Relaxed structures from a DFT study of an ordered monolayer of the phosphonic acid C10H6F17O3P (R-PO(OH)2 → RPO3H* + ½ H2, R = 1H,1H,2H,2H-perfluorodecyl) on bare W(110)

They can include metastable forms, forms that only their symmetry keeps from distorting, and reference structures, such as a clean host or a free molecule. Many lattices were held, and may come from another functional. Learned potentials proposed many of the starting structures, and made any amorphous part.

A slab (10 C, 17 F, 5 H, 3 O, 1 P and 16 W atoms), relaxed in rev-vdW-DF2 with the first 8 atoms held:
52
Lattice="-5.4756 0 0 -0.9126 -5.1624 0 0 0 42" pbc="T T F"
W -5.476 -3.872 1
W -2.738 -3.872 1
W -3.65 -1.291 1
W -0.913 -1.291 1
W -4.563 -2.581 3.235
W -1.825 -2.581 3.235
W -2.738 0 3.235
W 0 0 3.235
W -5.475 -3.871 5.494
W -2.745 -3.866 5.491
W -3.638 -1.301 5.483
W -0.918 -1.285 5.487
W -5.471 -0.008 7.599
W -4.585 -2.553 7.663
W -1.83 -2.604 7.744
W -2.728 -0.008 7.737
O -3.564 -4.998 9.899
O -1.966 -2.881 9.966
O -4.491 -2.593 10.075
H -5.416 -2.929 10.23
P -3.239 -3.601 10.424
C -3.186 -3.726 12.222
H -3.91 -0.017 12.252
H -2.341 -4.403 12.441
H -2.945 -2.741 12.65
C -4.483 -4.294 12.816
H -5.285 -3.538 12.798
C -4.246 -4.705 14.258
F -5.121 -1.083 14.349
F -2.442 -0.605 14.294
F -0.966 -4.127 14.899
F -3.674 -3.663 14.948
C -5.536 -5.149 15.012
C -4.439 -0.326 16.533
F -3.567 -1.372 16.634
F -0.846 -1.772 16.679
F -4.814 -4.389 17.131
F -2.03 -4.808 17.278
C -0.266 -0.712 17.313
F -4.889 -2.34 18.83
C -5.485 -1.115 18.819
F -2.193 -2.014 19.052
F -4.647 -0.204 19.392
C -1.307 -1.195 19.692
F -2.753 -5.105 19.799
F -0.62 -3.027 21.074
C -1.087 -1.748 21.141
F -3.31 -2.576 21.486
F -0.173 -0.96 21.779
C -2.365 -1.784 22.039
F -2.867 -0.545 22.225
F -2.023 -2.296 23.242

A slab (10 C, 17 F, 5 H, 3 O, 1 P and 16 W atoms), relaxed in rev-vdW-DF2 with the first 8 atoms held:
52
Lattice="5.4756 0 0 -1.8252 5.1624 0 0 0 42" pbc="T T F"
W 0.913 1.291 1
W 3.65 1.291 1
W 0 3.872 1
W 2.738 3.872 1
W 0 0 3.235
W 2.738 0 3.235
W -0.913 2.581 3.235
W 1.825 2.581 3.235
W 0.914 1.289 5.498
W 3.642 1.3 5.466
W 0.009 3.867 5.485
W 2.738 3.874 5.501
W 5.459 0.015 7.597
W -0.906 2.595 7.725
W 1.845 2.558 7.68
W 0.908 5.159 7.737
O -0.778 2.834 9.947
O 0.769 4.995 9.908
O 1.741 2.61 10.063
H 2.665 2.931 10.249
P 0.47 3.59 10.42
C 0.307 3.677 12.214
H 3.404 0.302 12.334
H -0.724 4.053 12.342
H 0.324 2.655 12.623
C 1.289 4.6 12.955
H 2.2 4.058 13.254
F 1.382 0.807 13.83
C 0.595 5.117 14.204
F 3.828 1.827 14.521
F 0.017 4.07 14.88
C 3.334 0.735 15.197
F 2.558 5.081 15.523
F 1.652 2.11 16.155
C 2.633 1.226 16.516
F 4.157 3.002 16.963
F 2.059 0.151 17.123
C 3.573 1.926 17.563
F 4.547 1.041 17.93
F 1.861 3.309 18.492
C 2.827 2.414 18.861
F -1.129 4.189 19.348
F 2.231 1.339 19.448
C 3.755 3.104 19.925
F -0.749 2.22 20.303
F 2.059 4.504 20.869
C 3.008 3.586 21.218
F 0.915 0.166 21.797
F 2.397 2.522 21.812
C 3.927 4.25 22.297
F -0.633 3.372 22.76
F 3.147 4.648 23.327

A slab (10 C, 17 F, 5 H, 3 O, 1 P and 16 W atoms), relaxed in rev-vdW-DF2 with the first 8 atoms held:
52
Lattice="5.4756 0 0 -1.8252 5.1624 0 0 0 42" pbc="T T F"
W 0.913 1.291 1
W 3.65 1.291 1
W 0 3.872 1
W 2.738 3.872 1
W 0 0 3.235
W 2.738 0 3.235
W -0.913 2.581 3.235
W 1.825 2.581 3.235
W 0.915 1.292 5.504
W 3.65 1.292 5.483
W 0 3.872 5.454
W 2.737 3.869 5.5
W 1.794 2.604 7.597
W -1.8 5.142 7.579
W 2.748 0.013 7.814
W 4.555 2.569 7.812
O 2.898 0.23 9.92
O 4.341 2.408 9.902
H 0.373 0.119 10.419
P 3.902 1.139 10.659
O 5.192 0.32 11.136
H 2.195 2.171 11.856
C 3.107 1.639 12.185
H -1.11 3.397 12.515
H 2.787 0.73 12.719
C 3.972 2.536 13.077
H -0.655 1.97 13.493
F 2.143 3.914 13.751
C 3.138 3.068 14.229
F -0.954 4.941 14.628
F 2.493 2.034 14.867
C 3.981 3.858 15.279
F -0.47 3.043 15.68
F 4.082 0.091 16.123
C 3.208 4.366 16.546
F 1.084 0.966 17.051
F 2.59 3.303 17.132
C -1.368 5.066 17.631
F -0.425 4.172 18.052
F 4.2 1.315 18.479
C 5.138 0.412 18.892
F 1.176 2.179 19.429
F 2.679 4.511 19.463
C 0.559 1.099 19.987
F 1.513 0.212 20.4
F 4.307 2.499 20.876
C -0.226 1.585 21.254
F 4.625 0.523 21.839
F 1.319 3.328 21.873
C 0.66 2.256 22.358
F 1.557 1.378 22.859
F -0.154 2.664 23.359

A slab (10 C, 17 F, 5 H, 3 O, 1 P and 20 W atoms), relaxed in rev-vdW-DF2 with the first 10 atoms held:
56
Lattice="-6.3882 2.5812 0 -0.9126 -5.1624 0 0 0 42" pbc="T T F"
W -2.738 -3.872 1
W -6.388 -1.291 1
W -3.65 -1.291 1
W -0.913 -1.291 1
W -4.563 1.291 1
W -4.563 -2.581 3.235
W -1.825 -2.581 3.235
W -5.476 0 3.235
W -2.738 0 3.235
W 0 0 3.235
W -2.736 -3.879 5.485
W -6.401 -1.282 5.478
W -3.639 -1.302 5.488
W -0.926 -1.277 5.499
W -4.556 1.286 5.483
W -4.562 -2.578 7.628
W -5.458 -0.014 7.613
W -7.283 -2.585 7.671
W -1.808 -2.572 7.738
W -2.776 0.031 7.765
O -1.641 -2.435 9.891
O -2.634 -0.022 9.918
O -0.158 -0.279 10.118
H -5.749 1.712 10.151
P -1.598 -1.007 10.435
C -1.77 -1.121 12.227
H -0.543 -2.944 12.324
H -2.8 -1.492 12.36
F -5.025 1.355 12.372
H -1.745 -0.106 12.652
C -0.809 -2.079 12.955
C -5.911 1.165 13.42
H -1.314 -2.472 13.849
F -4.722 -0.823 13.922
F -6.167 2.417 13.952
F -3.985 -3.689 14.286
C -5.166 0.332 14.516
C -3.961 1.036 15.234
F -2.593 -0.895 15.533
F -6.075 -0.001 15.482
F -5.358 -3.051 15.917
F -2.037 -3.866 16.182
C -3.184 0.114 16.248
C -2.973 -4.314 17.071
F -4.077 -0.427 17.121
F -0.876 -1.178 17.537
F -3.514 -3.246 17.724
F -6.535 -1.529 17.997
C -1.356 -0.055 18.15
C -1.079 -4.526 18.901
F -2.284 -0.42 19.081
F -5.24 1.243 19.325
F -1.554 -3.442 19.581
C -5.808 2.308 19.936
F -5.744 -2.118 20.511
F -0.257 -0.713 20.897

A slab (10 C, 17 F, 5 H, 3 O, 1 P and 20 W atoms), relaxed in rev-vdW-DF2 with the first 10 atoms held:
56
Lattice="-6.3882 2.5812 0 -0.9126 -5.1624 0 0 0 42" pbc="T T F"
W -2.738 -3.872 1
W -6.388 -1.291 1
W -3.65 -1.291 1
W -0.913 -1.291 1
W -4.563 1.291 1
W -4.563 -2.581 3.235
W -1.825 -2.581 3.235
W -5.476 0 3.235
W -2.738 0 3.235
W 0 0 3.235
W -2.729 -3.884 5.481
W -6.399 -1.276 5.488
W -3.642 -1.302 5.483
W -0.909 -1.295 5.496
W -4.573 1.303 5.486
W -4.55 -2.59 7.634
W -2.747 0.015 7.622
W -0.923 -5.148 7.736
W -5.441 -0.026 7.663
W -1.836 -2.551 7.77
O -1.615 -2.335 9.887
O -0.138 -0.135 9.893
H -4.648 0.635 9.979
O -5.497 0.111 10.104
P -0.422 -1.542 10.421
C -0.635 -1.46 12.223
H -1.667 -1.807 12.393
F -3.987 1.295 12.444
H -0.603 -0.399 12.514
H -5.761 -0.649 12.578
C -6.073 0.276 13.088
C -4.826 1.032 13.511
F -6.082 -2.902 14.047
F -3.558 -0.907 13.998
H -6.596 -0.016 14.01
F -2.775 -3.887 14.308
C -4.011 0.244 14.59
C -2.798 0.974 15.265
F -4.887 -0.092 15.592
F -4.168 -3.032 15.813
F -1.561 -0.991 15.792
F -7.135 -1.666 16.291
C -2.079 0.128 16.385
C -1.821 -4.302 17.133
F -2.998 -0.236 17.328
F -2.208 -3.037 17.441
F -5.531 -3.065 18.115
F -0.696 -1.176 18.396
C -0.484 0.165 18.487
F -5.895 -0.93 18.605
C -6.279 -2.212 18.87
F -2.185 -4.503 19.485
C -5.945 -2.499 20.37
F -4.601 -2.498 20.519
F -5.512 1.454 20.739
F -6.468 -1.55 21.173

A slab (10 C, 17 F, 5 H, 3 O, 1 P and 20 W atoms), relaxed in rev-vdW-DF2 with the first 10 atoms held:
56
Lattice="-6.3882 2.5812 0 -0.9126 -5.1624 0 0 0 42" pbc="T T F"
W -2.738 -3.872 1
W -6.388 -1.291 1
W -3.65 -1.291 1
W -0.913 -1.291 1
W -4.563 1.291 1
W -4.563 -2.581 3.235
W -1.825 -2.581 3.235
W -5.476 0 3.235
W -2.738 0 3.235
W 0 0 3.235
W -2.733 -3.878 5.498
W -6.399 -1.279 5.486
W -3.64 -1.306 5.481
W -0.924 -1.275 5.493
W -4.558 1.281 5.483
W -4.575 -2.565 7.618
W -5.477 -0.007 7.622
W -1.829 -2.58 7.742
W -2.755 0.019 7.747
W -6.356 2.559 7.679
O -1.878 -2.813 9.946
O -2.709 0.352 9.87
H -0.531 -1.008 10.094
O -0.213 -0.064 10.155
P -2.353 -4.178 10.449
C -2.618 -4.098 12.246
H -2.732 0.689 12.383
H -2.629 -3.035 12.538
F -6.034 -1.206 12.53
H -0.424 -0.679 12.66
C -0.765 0.249 13.145
C -6.84 -1.558 13.591
F -4.598 1.677 13.953
H -1.306 -0.043 14.056
F -0.833 -2.956 14.204
F -3.895 -1.277 14.346
C -5.992 -2.382 14.615
C -4.789 -1.661 15.313
F -5.935 2.357 15.595
F -3.467 -3.605 15.696
F -5.257 -0.55 15.949
F -1.976 -1.345 16.263
C -4.027 -2.551 16.368
C -2.892 -1.805 17.163
F -4.922 -3.032 17.273
F -1.652 -3.805 17.595
F -3.439 -0.743 17.821
F -6.434 0.994 18.061
C -2.156 -2.703 18.226
C -0.974 -1.995 18.972
F -3.065 -3.101 19.161
F -6.059 -1.388 19.427
F -1.454 -0.904 19.638
C -6.611 -0.304 20.019
F -5.622 0.439 20.564
F -1.053 -3.295 21

A slab (10 C, 17 F, 5 H, 3 O, 1 P and 24 W atoms), relaxed in rev-vdW-DF2 with the first 12 atoms held:
60
Lattice="-8.2133 0 0 -0.9126 -5.1624 0 0 0 42" pbc="T T F"
W -8.213 -3.872 1
W -5.476 -3.872 1
W -2.738 -3.872 1
W -6.388 -1.291 1
W -3.65 -1.291 1
W -0.913 -1.291 1
W -7.301 -2.581 3.235
W -4.563 -2.581 3.235
W -1.825 -2.581 3.235
W -5.476 0 3.235
W -2.738 0 3.235
W 0 0 3.235
W -8.218 -3.868 5.498
W -5.486 -3.856 5.482
W -2.727 -3.886 5.488
W -6.397 -1.274 5.485
W -3.644 -1.293 5.478
W -0.9 -1.308 5.496
W -3.664 -5.159 7.633
W -4.556 -2.578 7.641
W -5.447 -0.008 7.626
W -1.858 -2.569 7.683
W -7.288 -2.6 7.751
W -8.209 -0.008 7.752
O -7.341 -2.902 9.863
O -9.055 -4.943 9.952
H -1.355 -1.597 10.138
O -1.632 -2.553 10.166
P -8.59 -3.57 10.437
F -5.353 -0.265 10.989
F -5.566 -3.613 12.062
C -6.154 -4.848 12.233
C -8.395 -3.6 12.239
F -3.429 -1.25 12.156
H -7.993 -2.611 12.512
H -1.191 -3.674 12.666
H -7.112 -0.529 12.747
C -7.531 -4.713 12.855
C -4.234 -0.595 13.037
F -3.404 -4.166 13.364
F -4.965 -1.527 13.74
H -7.416 -4.519 13.933
F -1.688 -1.587 14.033
C -4.22 -5.013 14.059
F -5 -4.283 14.918
C -2.391 -0.806 14.91
F -1.573 -4.308 15.162
F -7.803 -1.675 15.472
F -3.174 -1.607 15.687
C -1.354 -0.096 15.861
C -0.293 -1.079 16.486
F -7.631 -4.669 16.701
F -2.959 -4.648 16.863
F -5.745 -2.083 17.149
F -0.956 -2.039 17.192
C -7.452 -0.404 17.429
C -6.433 -1.396 18.088
F -9.004 -4.907 18.435
F -5.559 -0.673 18.822
F -7.064 -2.271 18.899

A slab (10 C, 17 F, 5 H, 3 O, 1 P and 24 W atoms), relaxed in rev-vdW-DF2 with the first 12 atoms held:
60
Lattice="5.4756 0 0 -2.7378 7.7436 0 0 0 42" pbc="T T F"
W 0.913 1.291 1
W 3.65 1.291 1
W 0 3.872 1
W 2.738 3.872 1
W -0.913 6.453 1
W 1.825 6.453 1
W 0 0 3.235
W 2.738 0 3.235
W -0.913 2.581 3.235
W 1.825 2.581 3.235
W -1.825 5.162 3.235
W 0.913 5.162 3.235
W 0.928 1.291 5.477
W 3.668 1.285 5.493
W -0.009 3.865 5.476
W 2.72 3.882 5.491
W -0.913 6.45 5.502
W 1.816 6.455 5.501
W -0.906 2.591 7.642
W 1.834 2.6 7.637
W 3.657 5.135 7.618
W 2.708 0.03 7.675
W 0.914 5.162 7.787
W -2.722 7.734 7.75
O 1.061 5.435 9.927
O 2.628 7.575 9.892
H 2.93 0.965 10.112
O 0.071 7.722 10.054
P 1.4 6.836 10.425
H 0.092 0.825 12.212
F 3.094 1.781 12.212
C 1.568 6.771 12.222
H 2.277 5.942 12.391
H 0.611 6.453 12.666
C 4.864 0.303 12.883
F -0.476 3.313 13.204
C 3.784 1.278 13.304
H 5.42 0.029 13.791
F 2.265 3.688 14.006
F 2.842 0.642 14.094
C 4.342 2.509 14.096
F -1.244 5.512 14.505
C 3.272 3.355 14.871
F -0.224 2.053 15.015
C -1.655 4.68 15.515
F 1.778 5.897 15.547
F 2.764 2.577 15.868
F -1.517 7.537 16.218
F -0.582 4.368 16.296
C 2.772 5.469 16.387
F 4.09 0.275 17.074
C -2.112 6.718 17.137
F 2.237 4.638 17.322
F 0.732 1.927 17.822
C 2.309 7.56 17.935
F -1.167 6.285 18.022
C 0.152 1.064 18.684
F 1.718 6.766 18.872
F 4.603 1.695 19.301
F 1.059 0.694 19.612

A slab (10 C, 17 F, 5 H, 3 O, 1 P and 24 W atoms), relaxed in rev-vdW-DF2 with the first 12 atoms held:
60
Lattice="-8.2133 0 0 -0.9126 -5.1624 0 0 0 42" pbc="T T F"
W -8.213 -3.872 1
W -5.476 -3.872 1
W -2.738 -3.872 1
W -6.388 -1.291 1
W -3.65 -1.291 1
W -0.913 -1.291 1
W -7.301 -2.581 3.235
W -4.563 -2.581 3.235
W -1.825 -2.581 3.235
W -5.476 0 3.235
W -2.738 0 3.235
W 0 0 3.235
W -8.222 -3.86 5.491
W -5.466 -3.877 5.478
W -2.724 -3.884 5.503
W -6.399 -1.281 5.485
W -3.642 -1.301 5.485
W -0.919 -1.284 5.486
W -6.373 -5.155 7.645
W -7.294 -2.581 7.634
W -4.599 -2.572 7.632
W -3.662 -5.153 7.691
W -1.85 -2.599 7.728
W -8.166 -0.024 7.751
O -9.093 -5.062 9.9
O -2.172 -2.789 9.948
O -3.428 -5.044 10.078
H -2.438 -0.864 10.255
P -2.033 -4.232 10.444
F -8.089 -2.382 11.745
H -8.136 -5.051 12.185
C -1.958 -4.276 12.254
F -5.902 -3.988 12.498
H -2.49 -3.397 12.646
H -1.616 -0.001 12.574
C -8.747 -4.395 12.823
C -8.046 -3.065 12.944
F -5.995 -1.863 13.125
C -6.531 -3.106 13.336
H -8.792 -4.847 13.823
F -0.473 -2.247 13.876
F -3.917 -2.949 14.436
F -4.514 -5.1 14.458
C -6.213 -3.491 14.826
C -4.708 -3.885 15.05
F -6.978 -4.564 15.201
F -6.539 -2.433 15.621
F -1.487 -0.241 15.888
F -1.97 -3.274 16.323
C -4.238 -3.978 16.543
C -2.715 -4.354 16.706
F -4.425 -2.767 17.141
F -5.004 -4.915 17.178
F -7.49 -0.517 17.534
C -2.312 -4.754 18.166
F -8.403 -3.62 18.307
C -8.982 -4.835 18.417
F -1.921 -0.822 18.441
F -2.826 -3.845 19.045
F -7.862 -0.138 19.666
